Relaxed surfaces of Na3AgCd2Bi2O (Immm)

Miller indices refer to the conventional cell with roughly a = 4.8 Å, b = 4.5 Å, c = 18.7 Å. A slab's termination, or an adsorbate's site, needn't be the most stable one. Unless it was free, the lattice is the bulk crystal's, which may come from another functional.

A (013) slab (3 Ag, 6 Bi, 6 Cd, 9 Na and 3 O atoms), relaxed in r2SCAN with the first 9 atoms held:
27
Lattice="4.7136 0 0 -2.3568 11.6962 0 0 0 25.3766" pbc="T T F"
Ag 0 1.336 11.111
Na 2.357 9.888 11.655
Cd 2.357 6.525 12.042
Bi 2.357 3.582 12.732
O 0 0 12.961
Na 2.357 0 12.961
Bi 0 8.115 13.19
Cd 0 5.171 13.879
Na 0 1.808 14.266
Na 0 0.876 8.023
Ag 0 4.73 8.223
Cd 2.357 9.212 8.355
Bi 2.357 6.326 8.75
Bi 0 10.744 9.212
O 0 2.662 9.34
Na 2.357 2.718 9.449
Cd 0 7.799 10.184
Na 0 4.385 10.877
Ag 2.357 10.488 14.718
Na 2.357 7.306 15.602
Cd 2.357 4 15.837
Na 0 9.272 16.43
O 2.357 9.337 16.443
Bi 2.357 1.038 16.68
Bi 0 5.466 16.958
Cd 0 2.599 17.443
Na 2.357 10.996 17.871

A (013) slab (6 Ag, 12 Bi, 12 Cd, 18 Na and 6 O atoms), relaxed in r2SCAN with the first 20 atoms held:
54
Lattice="4.7136 0 0 0 23.3923 0 0 0 25.9216" pbc="T T F"
Ag 0 1.336 11.111
Ag 2.357 13.032 11.111
Na 2.357 9.888 11.655
Na 0 21.584 11.655
Cd 2.357 6.525 12.042
Cd 0 18.221 12.042
Bi 2.357 3.582 12.732
Bi 0 15.278 12.732
O 0 0 12.961
Na 2.357 0 12.961
Na 0 11.696 12.961
O 2.357 11.696 12.961
Bi 0 8.115 13.19
Bi 2.357 19.811 13.19
Cd 0 5.171 13.879
Cd 2.357 16.867 13.879
Na 0 1.808 14.266
Na 2.357 13.504 14.266
Ag 2.357 10.36 14.811
Ag 0 22.057 14.811
Na 0 0.757 8.017
Na 2.357 12.592 7.997
Ag 2.357 16.356 8.172
Cd 0 20.809 8.332
Cd 2.357 9.295 8.541
Bi 0 17.922 8.799
Bi 2.357 6.423 8.91
Bi 2.357 22.32 9.172
Bi 0 10.898 9.3
O 0 2.47 9.36
Na 2.357 2.584 9.436
Na 0 14.358 9.407
O 2.357 14.363 9.352
Cd 2.357 19.457 10.112
Cd 0 7.8 10.164
Na 0 4.465 10.341
Na 2.357 16.096 10.841
Na 0 18.993 15.081
Na 2.357 7.231 15.58
Cd 2.357 3.896 15.758
Cd 0 15.632 15.809
Na 0 9.112 16.485
Na 2.357 20.731 16.515
Bi 2.357 0.799 16.622
O 2.357 9.226 16.562
O 0 20.725 16.57
Bi 0 12.769 16.75
Bi 0 5.273 17.012
Bi 2.357 17.166 17.122
Cd 0 2.401 17.381
Cd 2.357 14.28 17.589
Ag 0 18.733 17.749
Na 2.357 10.939 17.905
Na 0 22.497 17.925

A (001) slab (2 Ag, 4 Bi, 4 Cd, 6 Na and 2 O atoms), relaxed in r2SCAN with the first 9 atoms held:
18
Lattice="4.5641 0 0 0 4.7136 0 0 0 31.5564" pbc="T T F"
Bi 0 0 11.893
Na 2.282 2.357 12.433
Na 2.282 0 14.663
Ag 0 2.357 14.663
O 2.282 2.357 14.663
Na 2.282 2.357 16.893
Bi 0 0 17.433
Cd 2.282 0 19.416
Cd 0 2.357 19.393
Na 0 0 7.379
Bi 2.282 2.357 7.948
Cd 2.282 0 9.914
Cd 0 2.357 9.934
Bi 2.282 2.357 21.38
Na 0 0 21.888
Ag 2.282 0 24.016
O 0 0 24.096
Na 0 2.357 24.306

A (011) slab (6 Ag, 12 Bi, 12 Cd, 18 Na and 6 O atoms), relaxed in r2SCAN:
54
Lattice="9.4271 0 0 -2.3568 9.7539 0 0 0 28.1322" pbc="T T F"
Bi 2.348 3.676 7.514
Bi 7.109 3.209 7.922
Ag 0.995 1.393 8.273
Cd -0.057 4.809 8.588
Cd 4.843 4.838 8.572
Na 7.152 7.578 9.038
Na 2.35 7.506 9.084
Na 7.061 0.043 9.717
Na 4.548 1.927 9.681
O -2.273 9.712 9.727
O 2.403 9.524 9.951
Na 0.101 9.532 10.191
Cd 2.39 4.522 10.515
Na -0.218 2.082 10.563
Cd 7.047 4.479 10.695
Bi 4.771 6.56 11.006
Bi 0.016 6.427 11.125
Ag 7.038 9.129 11.86
Ag 2.463 9.181 12.017
Bi 2.337 2.198 12.477
Bi 6.954 2.134 12.675
Cd 4.687 4.078 12.793
Cd -0.062 4.009 13.014
Na 2.362 6.517 13.463
Na 7.12 6.494 13.454
O 7.064 8.689 14.003
Na 0 8.686 14.066
O 2.363 8.684 14.129
Na 4.714 8.686 14.066
Na -0.005 1.101 14.669
Na 4.663 1.125 14.678
Cd 2.419 3.61 15.118
Cd 7.097 3.54 15.339
Bi 4.83 5.484 15.458
Bi 0.02 5.421 15.655
Ag 6.964 8.191 16.116
Ag 2.389 8.244 16.272
Bi 2.341 1.192 17.007
Bi 7.013 1.058 17.126
Cd 4.737 3.139 17.437
Cd -0.033 3.096 17.617
Na 2.575 5.536 17.569
Na -0.101 7.84 17.941
O 7.024 7.848 18.181
Na 4.723 7.575 18.415
O 2.273 7.66 18.405
Na 7.236 5.691 18.451
Na 0.006 0.112 19.048
Na 4.632 0.04 19.095
Cd 2.413 2.809 19.544
Cd 6.941 2.781 19.56
Ag 1.362 6.226 19.859
Bi 4.675 4.409 20.21
Bi 0.008 3.942 20.618

A (015) slab (8 Ag, 16 Bi, 16 Cd, 24 Na and 8 O atoms), relaxed in r2SCAN with the first 24 atoms held:
72
Lattice="4.7136 0 0 0 29.6731 0 0 0 26.489" pbc="T T F"
Na 2.357 6.391 11.529
Na 0 21.228 11.529
Ag 2.357 9.571 11.786
Ag 0 24.408 11.786
Na 2.357 12.752 12.042
Na 0 27.588 12.042
Cd 0 1.268 12.506
Cd 2.357 16.105 12.506
Bi 0 4.291 12.573
Bi 2.357 19.128 12.573
Na 0 7.816 13.245
O 2.357 7.816 13.245
O 0 22.653 13.245
Na 2.357 22.653 13.245
Bi 0 11.342 13.916
Bi 2.357 26.178 13.916
Cd 0 14.364 13.983
Cd 2.357 29.201 13.983
Na 2.357 2.881 14.447
Na 0 17.718 14.447
Ag 2.357 6.061 14.703
Ag 0 20.898 14.703
Na 2.357 9.242 14.96
Na 0 24.078 14.96
Na 2.357 29.046 7.26
O 0 29.1 7.574
Bi 0 18.623 7.919
Bi 2.357 3.721 7.957
Cd 2.357 6.587 8.318
Cd 0 21.486 8.308
Na 2.357 9.9 8.601
Na 0 24.731 8.551
Na 2.357 16.429 8.733
Na 0 1.285 8.754
Ag 0 27.648 8.946
Cd 0 4.748 9.539
Bi 0 7.928 9.479
Ag 2.357 13.435 9.462
Cd 2.357 19.673 9.508
Bi 2.357 22.778 9.512
O 2.357 11.278 10.339
O 0 26.082 10.355
Na 0 11.22 10.456
Na 2.357 26.097 10.476
Bi 0 14.888 10.77
Cd 2.357 3.08 10.947
Cd 0 17.959 10.904
Bi 2.357 0.094 10.972
Bi 0 0.702 15.517
Cd 0 27.39 15.542
Cd 2.357 12.511 15.585
Bi 2.357 15.582 15.719
Na 0 4.373 16.013
Na 2.357 19.249 16.033
O 2.357 4.387 16.134
O 0 19.191 16.15
Cd 2.357 25.722 16.95
Bi 0 7.692 16.977
Cd 0 10.796 16.981
Ag 0 17.034 17.027
Bi 2.357 22.542 17.01
Ag 2.357 2.822 17.543
Na 2.357 29.184 17.735
Na 0 14.04 17.756
Na 2.357 5.738 17.938
Na 0 20.57 17.888
Cd 2.357 8.983 18.181
Cd 0 23.882 18.171
Bi 0 26.748 18.532
Bi 2.357 11.846 18.57
O 2.357 1.37 18.915
Na 0 1.423 19.229
